Relaxed structures: amorphous Ge50S30Te20

A learned potential made each cell by melting and quenching, and DFT then relaxed it at 0 K.

A cell of the glass, with its volume free (Ge50S30Te20), relaxed in r2SCAN+rVV10:
100
Lattice="13.7774 0 0 0 13.7774 0 0 0 13.7774" pbc="T T T"
S 0.106 8.489 0.054
Ge 5.354 4.278 0.35
Ge 8.563 5.44 0.393
Ge 2.124 9.56 0.478
S 7.389 10.179 0.685
Ge 1.214 1.862 0.792
Ge 2.734 12.083 0.834
S 12.051 5.666 0.92
Te 3.787 1.436 1.044
Ge 13.02 0.208 1.056
S 9.433 0.034 1.632
Te 7.494 3.069 1.684
Ge 10.929 10.224 1.748
S 4.713 11.249 1.752
Ge 13.483 7.171 1.911
Ge 6.361 7.532 2.184
S 2.91 8.336 2.319
Ge 11.259 12.612 2.265
S 8.642 6.597 2.482
S 0.95 3.201 2.563
Ge 1.953 6.133 2.575
Ge 8.599 9.665 2.618
S 11.172 2.882 2.93
Te 4.968 5.371 3.393
Ge 13.17 1.692 3.519
Te 12.292 8.837 3.545
Te 1.114 12.288 3.472
Ge 9.786 1.154 3.588
Ge 7.612 4.77 3.807
Ge 4.728 12.094 3.793
Te 7.556 12.004 3.914
Ge 3.08 0.398 4.022
Ge 1.774 9.362 4.268
S 11.23 13.313 4.419
Ge 11.673 4.396 4.788
S 4.045 10.271 5.135
Ge 8.101 2.176 5.2
Te 1.648 6.525 5.51
Te 7.728 7.98 5.492
Ge 4.391 6.998 5.707
Te 4.655 2.536 5.902
Ge 8.161 10.527 6.003
Te 13.637 2.719 6.109
S 9.847 3.537 6.102
Ge 0.392 12.805 6.172
S 2.731 13.507 6.345
S 10.322 10.536 6.57
Ge 6.218 13.334 6.725
S 8.321 0.504 6.808
Te 11.365 6.797 6.995
S 1.018 10.575 7.001
Ge 4.868 4.861 7.141
Ge 3.349 11.253 7.149
Ge 11.224 2.308 7.604
Ge 0.186 7.494 7.671
Ge 10.594 12.64 7.653
S 6.949 11.239 7.766
Ge 3.055 1.652 7.852
Ge 7.18 7.612 7.995
Te 7.368 5.003 8.293
Ge 11.558 4.735 8.638
Te 4.657 8.222 8.588
S 3.69 4.444 9.025
Te 0.395 5.075 9.061
Te 5.265 0.348 9.226
S 12.375 12 9.276
Ge 0.557 10.726 9.423
Ge 8.977 11.464 9.385
Ge 8.64 8.918 9.542
S 1.985 12.706 9.552
Ge 4.107 11.628 10.04
Te 9.288 1.615 10.096
Te 13.649 1.731 10.273
Ge 4.455 6.186 10.275
S 12.454 8.359 10.427
Ge 7.64 13.403 10.473
S 10.566 5.227 10.723
Ge 10.383 7.466 10.743
Ge 6.866 5.661 11.073
Ge 0.09 6.723 11.112
S 7.054 9.089 11.183
Ge 11.8 13.582 11.161
Ge 1.753 0.087 11.558
Ge 2.544 6.999 11.659
S 6.152 3.525 11.825
S 9.851 11.325 11.912
Ge 4.387 0.718 12.246
S 3.957 12.18 12.408
S 3.393 8.88 12.457
Ge 8.264 2.578 12.552
Ge 13.448 2.712 12.707
Ge 8.55 9.672 12.699
Te 13.694 12.19 12.905
Te 7.015 0.117 12.977
Ge 13.353 5.16 12.971
S 9.991 7.907 12.998
Ge 11.825 9.963 13.052
S 11.673 1.63 13.53
Te 2.244 5.192 13.563
S 6.415 6.479 13.763

A cell of the glass, with its volume free (Ge50S30Te20), relaxed in r2SCAN+rVV10:
100
Lattice="13.7917 0 0 0 13.7917 0 0 0 13.7917" pbc="T T T"
Ge 2.651 13.754 0.048
Ge 7.675 0.45 0.225
S 11.92 8.262 0.417
S 4.604 11.863 0.428
Ge 5.25 9.668 0.455
S 1.923 9.829 0.455
S 9.855 13.779 0.519
S 0.904 5.981 0.566
Te 12.407 11.629 0.648
S 5.977 6.376 1.018
Te 7.866 9.612 0.966
Ge 5.353 4.09 1.068
S 4.225 1.287 1.315
Te 10.703 4.623 1.476
Ge 13.298 0.072 1.643
Ge 12.762 6.551 1.637
Ge 5.716 13.431 1.588
Ge 3.404 8.742 1.826
Ge 0.755 10.91 1.982
Ge 2.155 6.644 2.302
S 1.574 13.092 2.3
S 8.34 1.873 2.745
Ge 9.711 0.079 2.791
Ge 9.099 6.399 2.939
Ge 3.618 4.773 2.993
Te 1.518 3.231 3.22
Te 10.878 10.274 3.543
Ge 8.544 11.75 3.504
S 7.51 4.791 3.728
Te 12.065 0.92 3.76
S 3.507 9.775 3.833
S 5.729 12.877 3.759
Te 13.777 7.486 4.028
Ge 1.275 9.835 4.178
Ge 4.317 0.525 4.877
S 5.546 2.467 4.913
Ge 8.039 2.688 4.903
S 10.412 6.593 4.923
Ge 1.825 1.275 5.042
Te 7.132 8.624 4.978
Ge 9.722 8.681 5.277
Te 4.192 5.902 5.35
Ge 6.973 5.958 5.71
Ge 11.552 11.793 5.854
Te 0.849 11.654 6.02
Te 8.747 12.734 6.036
Ge 1.529 4.773 6.265
Ge 6.29 11.29 6.342
Ge 3.571 11.193 6.646
S 2.497 2.655 6.863
Ge 4.766 3.592 6.907
Te 12.631 4.57 6.891
S 4.591 13.349 6.984
Ge 8.971 4.737 7.103
Ge 12.684 0.65 7.55
Te 10.896 9.591 7.483
S 0.568 7.838 7.833
S 10.562 1.653 7.905
S 7.629 3.264 8.413
Ge 2 6.107 8.492
Te 4.473 7.19 8.484
Ge 12.34 6.687 8.614
Te 6.964 10.095 8.732
Ge 9.325 11.509 8.728
S 12.296 12.502 8.775
S 2.959 10.703 8.954
Te 8.94 6.627 9.057
Ge 11.563 3.4 9.293
Ge 0.498 9.708 9.354
Ge 2.346 13.06 9.648
Te 0.153 2.001 9.682
Ge 9.209 1.017 9.786
S 3.508 3.743 9.818
Ge 7.327 4.8 10.016
Ge 6.333 0.159 10.212
Ge 4.921 5.443 10.43
Ge 4.856 10.68 10.417
Ge 11.062 13.169 10.596
Ge 1.633 6.503 10.918
S 4.313 12.844 11.075
Te 13.01 5.45 11.219
S 1.103 8.662 11.269
Te 10.435 10.644 11.275
S 5.88 2.209 11.442
S 10.15 2.454 11.448
S 1.005 12.345 11.447
Ge 13.272 0.212 11.539
S 6.874 7.794 11.592
Ge 3.485 2.349 11.653
Ge 8.61 4.015 11.982
Ge 4.717 8.615 12.006
Ge 7.702 10.565 11.985
S 7.651 13.085 12.027
Ge 11.373 7.538 12.069
Ge 3.575 6.25 12.501
Ge 9.799 5.837 13.104
Ge 7.02 2.75 13.391
S 3.508 4.013 13.383
Te 0.131 1.813 13.578
Ge 7.71 7.156 13.628

A cell of the glass, with its volume free (Ge50S30Te20), relaxed in r2SCAN+rVV10:
100
Lattice="13.8425 0 0 0 13.8425 0 0 0 13.8425" pbc="T T T"
Te 5.416 1.264 0.174
Ge 8.577 0.38 0.309
S 3.631 8.719 0.276
Ge 12.145 2.878 0.361
S 6.99 7.47 0.449
Te 0.746 4.865 0.895
Te 10.524 6.88 1.342
S 13.512 12.784 1.269
Ge 12.663 8.49 1.429
Ge 8.696 8.86 1.554
S 6.403 11.076 1.685
Te 7.176 4.188 1.82
S 2.329 1.33 2.044
Ge 11.347 12.768 2.035
Ge 5.553 6.457 2.184
S 2.453 11.603 2.926
Ge 1.05 13.448 2.898
Ge 5.101 12.523 3.082
Ge 10.394 2.42 3.394
Ge 5.927 2.721 3.56
S 12.157 3.869 3.604
Te 11.437 10.245 3.602
Te 7.382 0.475 3.767
Ge 3.483 2.06 3.827
Te 0.062 6.811 3.764
S 11.582 0.304 4.019
S 6.569 7.211 4.261
Ge 7.877 9.161 4.252
Ge 11.386 5.893 4.521
Ge 13.756 0.69 4.844
Ge 13.573 9.132 4.752
Ge 1.678 10.666 4.811
Ge 7.997 5.206 4.932
Ge 5.985 10.871 4.892
Te 2.264 4.117 4.983
S 3.649 0.329 5.281
Te 3.765 9.236 5.327
S 6.062 3.895 5.447
S 9.507 2.843 5.652
Ge 10.532 11.117 5.882
Ge 8.232 1.032 6.176
Ge 13.445 2.999 6.301
Te 0.634 12.474 6.492
S 6.533 12.041 6.729
Te 9.099 9.076 6.792
Ge 9.948 13.283 6.939
Ge 2.61 7.29 6.95
S 13.302 8.859 6.955
Ge 4.172 1.293 7.258
Te 12.138 5.281 7.288
S 4.796 6.57 7.253
Ge 12.463 10.904 7.364
Ge 2.845 3.368 7.458
Te 8.212 5.721 7.747
Te 11.996 0.837 7.841
Ge 6.553 1.703 7.868
Ge 10.192 3.579 7.978
S 0.948 2.513 8.212
Ge 7.5 10.679 8.414
S 3.472 13.468 8.632
Ge 6.527 4.027 8.771
Ge 4.242 5.07 8.806
S 9.389 12.192 8.849
S 2.61 8.33 9.119
Ge 4.914 9.104 9.148
Ge 11.755 11.748 9.625
S 6.92 0.376 9.678
S 0.656 11.389 10.019
S 13.07 7.886 10.089
Ge 4.805 0.249 10.322
S 3.981 2.351 10.535
Te 1.058 4.953 10.504
S 10.075 1.371 10.567
Ge 11.516 9.423 10.551
S 4.209 10.83 10.617
Ge 3.178 6.622 10.699
Te 9.153 8.36 10.711
Ge 0.886 13.592 10.662
Ge 11.274 4.267 11.116
S 5.589 7.66 11.058
Te 7.407 4.195 11.313
Ge 2.154 10.416 11.436
Ge 11.974 0.522 11.575
Ge 12.866 6.235 11.635
S 12.948 2.695 11.923
Ge 5.174 3.179 12.26
Te 8.348 12.156 12.271
Ge 8.969 2.15 12.358
Ge 2.172 8.118 12.517
Ge 4.608 13.076 12.558
Ge 1.932 3.515 12.729
S 3.962 4.859 13.013
Ge 5.591 8.815 13.001
Ge 9.39 9.683 13.047
Te 11.958 10.343 13.077
Te 2.102 12.6 13.064
S 10.16 3.972 13.259
Ge 6.116 11.252 13.329
Ge 0.149 7.127 13.611
S 10.978 0.541 13.788

A cell of the glass, with its volume free (Ge50S30Te20), relaxed in r2SCAN+rVV10:
100
Lattice="13.8543 0 0 0 13.8543 0 0 0 13.8543" pbc="T T T"
Ge 2.375 5.897 0.118
S 7.487 12.689 0.117
Ge 10.397 10.167 0.545
S 8.467 8.842 0.643
Ge 9.253 4.927 0.797
Te 13.671 11.373 0.959
Ge 0.809 8.955 1.052
Te 11.54 3.257 1.187
S 13.092 7.432 1.479
Ge 10.127 1.039 1.627
Te 5.623 6.408 1.743
S 7.969 1.508 1.822
Ge 4.326 8.735 1.796
Ge 2.545 2.015 2.103
S 4.825 2.761 2.065
Te 3.314 12.824 2.106
Te 1.703 4.737 2.642
S 5.602 10.325 2.706
Ge 11.591 10.65 2.693
S 2.319 8.773 2.757
Ge 7.566 9.226 2.821
Te 9.957 6.364 3.024
Ge 11.194 13.24 3.134
Ge 4.229 4.62 3.163
Te 13.502 0.57 3.268
Ge 1.044 12.04 3.343
Ge 7.723 3.162 3.456
Ge 12.194 8.029 3.547
S 8.905 10.849 3.568
Ge 7.473 7.031 4.038
Te 5.717 1.706 4.907
Ge 7.494 12.219 4.927
Ge 9.295 2.381 5.306
S 11.48 3.125 5.356
Te 13.207 5.974 5.456
S 3.906 6.884 5.537
Te 3.702 12.458 5.453
Te 9.862 13.611 5.51
Ge 4.539 4.627 5.67
Ge 12.096 11.117 5.679
Te 1.522 2.105 5.753
S 0.166 9.745 5.778
Ge 10.626 5.344 6.127
S 6.787 5.026 6.326
S 8.133 8.196 6.36
Ge 7.977 10.443 6.844
Ge 1.923 13.611 6.908
Ge 0.338 7.835 7.037
Ge 13.519 12.673 7.084
Ge 3.984 10.219 7.165
Ge 13.091 2.957 7.266
Ge 8.109 3.311 7.329
Ge 2.84 7.871 7.283
Ge 6.361 1.641 7.422
Ge 2.913 3.733 7.395
Ge 6.309 7.078 7.624
Te 10.444 10.865 7.909
S 7.234 13.531 7.993
S 12.866 0.752 8.207
S 11.179 5.182 8.437
Ge 1.313 5.229 8.732
Ge 10.447 8.307 8.869
Te 4.429 2.367 9.038
Te 6.348 10.148 8.996
Ge 0.351 11.058 8.963
Ge 3.276 13.294 9.043
S 2.69 10.873 9.066
Ge 9.208 4.468 9.197
Te 13.195 8.511 9.422
Te 3.41 6.652 9.541
Ge 5.846 12.77 9.691
S 9.864 1.016 9.757
Te 7.601 6.307 9.99
Ge 12.068 0.797 10.537
S 12.48 3.331 10.749
Ge 9.251 2.745 10.963
S 13.84 12.025 11.007
Ge 0.913 3.834 11.097
S 9.52 11.72 11.111
Ge 9.792 9.378 11.163
Ge 1.844 13.312 11.19
S 7.171 2.495 11.673
Ge 6.926 11.795 11.953
S 1.13 1.499 12.104
S 5.761 7.933 12.222
Te 4.011 4.347 12.319
Ge 6.819 4.654 12.434
Te 1.735 8.57 12.441
Ge 7.531 9.384 12.371
S 4.534 11.198 12.41
Ge 10.996 3.643 12.454
S 11.434 9.132 12.7
S 4.603 0.627 12.843
S 10.474 5.779 12.779
S 0.465 4.919 13.019
Ge 4.14 9.138 13.218
Ge 9.559 12.197 13.334
Ge 3.136 12.805 13.295
Ge 3.015 2.126 13.426
S 10.773 0.209 13.454

A cell of the glass, with its volume free (Ge50S30Te20), relaxed in r2SCAN+rVV10:
100
Lattice="13.8543 0 0 0 13.8543 0 0 0 13.8543" pbc="T T T"
Ge 5.757 0.636 0.098
S 7.543 1.977 0.111
Ge 13.774 10.47 0.072
S 4.683 4.397 0.21
Ge 3.907 2.235 0.42
S 1.076 4.584 0.357
Ge 3.886 9.07 0.565
S 10.507 8.72 0.657
Te 9.92 12.828 0.713
S 13.346 0.961 0.812
Ge 0.07 6.586 0.847
Ge 12.476 12.586 1.038
S 10.643 3.15 1.144
S 2.202 13.197 1.116
S 7.006 10.989 1.426
Ge 1.824 8.166 1.69
Ge 5.539 12.683 1.864
Te 7.34 7.199 1.955
Ge 5.6 5.247 2.169
Ge 12.255 2.239 2.328
Ge 10.112 5.088 2.252
Ge 5.741 9.292 2.251
S 0.443 9.845 2.258
Ge 1.946 4.218 2.408
Ge 3.315 11.574 2.372
S 3.128 2.29 2.557
Ge 1.252 0.418 2.976
S 6.655 3.524 3.167
Te 12.587 6.117 3.186
S 12.896 12.504 3.308
Ge 13.707 3.817 3.538
Ge 3.561 5.711 3.49
S 2.702 7.747 3.748
Ge 11.924 0.533 4.117
Te 9.325 9.989 4.107
Te 6.561 13.675 4.13
S 2.7 12.822 4.297
S 5.4 9.88 4.425
S 9.72 4.16 4.471
S 9.824 0.293 4.811
Ge 7.215 11.14 5.049
Ge 9.237 6.511 5.2
Ge 6.37 4.149 5.33
Ge 4.207 0.445 5.401
Ge 11.375 11.11 5.512
Te 3.795 4.592 5.794
S 6.992 6.21 5.814
Te 12.646 8.68 5.787
S 13.304 0.92 5.877
Ge 13.368 3.19 5.869
Ge 2.709 10.669 6.121
Ge 10.942 3.636 6.375
Ge 9.747 1.462 6.803
Te 7.226 2.323 7.125
S 0.583 11.511 7.075
Te 4.34 12.486 7.498
Ge 7.217 11.665 7.568
Te 10.209 5.723 7.769
Ge 0.924 3.471 7.873
Te 10.039 11.262 7.888
S 2.881 8.931 7.956
Te 3.187 2.205 8.245
S 1.389 5.625 8.166
Ge 12.819 7.742 8.21
Te 6.686 9.098 8.207
Ge 0.72 9.659 8.538
Ge 10.454 13.738 8.707
Ge 1.493 12.943 8.757
Ge 7.822 4.851 9.007
Ge 12.91 0.187 9.462
Te 12.809 2.908 9.468
Ge 4 10.241 9.64
S 4.657 6.345 9.798
Ge 10.984 8.771 9.777
Ge 2.629 5.512 10.088
Ge 8.459 8.785 10.139
Ge 6.85 12.339 10.219
S 1.514 11.057 10.251
Ge 3.2 3.146 10.698
Te 8.857 0.091 10.757
S 7.8 6.74 10.836
S 5.508 2.621 10.91
Te 9.324 3.51 10.879
Ge 4.005 8.12 11.139
Te 11.706 10.78 11.331
Te 11.659 6.594 11.361
Ge 5.343 0.296 11.505
Te 1.451 7.359 11.506
S 3.023 13.837 11.528
S 12.75 0.047 11.729
Te 7.586 10.223 12.189
Ge 2.098 1.888 12.507
Ge 13.268 2.175 12.452
Ge 9.272 5.783 12.457
Ge 6.95 3.789 12.64
Ge 1.751 12.009 12.787
S 5.002 7.62 13.11
S 3.826 10.898 13.078
Ge 12.441 8.25 13.333
Ge 9.964 10.553 13.275

A cell of the glass, with its volume free (Ge50S30Te20), relaxed in r2SCAN+rVV10:
100
Lattice="13.7606 0 0 0 13.7606 0 0 0 13.7606" pbc="T T T"
S 0.391 0.907 0.086
Ge 3.603 4.501 0.052
S 8.474 1.748 0.156
Ge 10.146 7.013 0.222
Ge 1.856 6.681 0.32
Te 6.39 11.671 0.268
Ge 13.533 12.424 0.415
Te 0.225 9.095 0.857
S 8.988 8.858 0.955
S 0.235 5.171 1.17
Te 10.994 12.323 1.251
Ge 5.769 7.594 1.634
Ge 8.211 0.012 1.767
S 10.069 5.446 1.782
Ge 4.392 12.742 1.889
Ge 3.642 1.753 2.333
Ge 7.772 4.595 2.288
Ge 0.952 1.386 2.372
S 4.104 4.062 2.424
Ge 6.335 10.013 2.449
Te 11.785 2.015 2.477
Te 3.176 7.578 2.654
Ge 10.449 9.708 2.737
Te 1.148 12.394 2.718
Te 5.995 0.845 3.363
Ge 0.422 5.218 3.397
S 4.467 10.985 3.501
Ge 9.606 1.087 3.761
Te 8.32 11.066 3.893
Ge 2.925 5.329 4.018
Te 6.876 6.616 3.986
Te 13.085 7.553 4.038
Ge 10.27 7.28 4.152
Ge 12.399 3.775 4.318
Ge 13.037 11.265 4.356
Te 8.47 3.37 4.73
S 1.89 2.373 5.147
Ge 10.475 4.999 5.333
Ge 5.224 12.141 5.489
Ge 12.59 13.524 5.498
S 10.304 13.579 5.544
S 1.042 10.104 5.643
S 2.931 13.01 5.673
Ge 13.462 2.124 5.773
Ge 4.912 5.195 5.763
Ge 7.587 9.292 6.053
Te 10.316 9.09 6.372
Ge 3.089 1.266 6.729
Ge 13.582 8.211 6.664
S 5.085 2.122 6.817
S 4.339 10.184 6.79
S 4.078 6.846 7.167
Ge 2.239 11.351 7.283
Ge 1.853 6.6 7.481
S 7.648 11.051 7.599
S 13.375 13.224 7.595
Ge 10.357 5.021 7.85
S 1.924 4.277 7.949
Ge 13.625 3.198 8.043
S 12.633 5.242 7.975
Ge 6.698 0.712 8.096
Te 7.293 6.907 8.36
Ge 9.88 7.416 8.434
S 10.6 1.652 8.505
Ge 5.687 10.678 8.575
S 2.11 1.163 8.699
Ge 11.879 12.161 8.919
Ge 9.441 13.43 8.888
S 13.013 10.16 9.11
Ge 3.163 3.056 9.708
Ge 9.627 3.322 9.716
Te 5.073 12.926 9.702
Ge 1.182 11.216 9.844
Ge 1.799 7.344 9.895
Ge 6.225 8.662 9.999
S 2.704 9.379 9.999
Te 6.975 2.584 10.121
Ge 13.132 2.314 10.371
S 3.369 6.005 10.844
Ge 9.676 8.302 10.781
Te 13.254 6.57 11.04
S 7.94 9.742 11.042
Te 12.868 13.505 11.066
S 1.372 2.972 11.378
S 9.301 13.361 11.364
Ge 4.997 7.266 11.733
Te 11.361 3.494 11.936
S 11.21 9.63 11.931
S 9.199 6.447 12.025
Ge 7.23 0.583 12.134
Ge 2.101 0.666 12.087
Ge 4.524 10.657 12.107
Ge 0.84 10.802 12.531
Ge 10.68 0.869 12.914
Te 6.102 5.288 13.075
Ge 12.302 7.914 13.073
S 4.102 8.654 13.239
Ge 9.371 10.81 13.169
S 2.801 11.749 13.261
Te 4.25 1.835 13.455
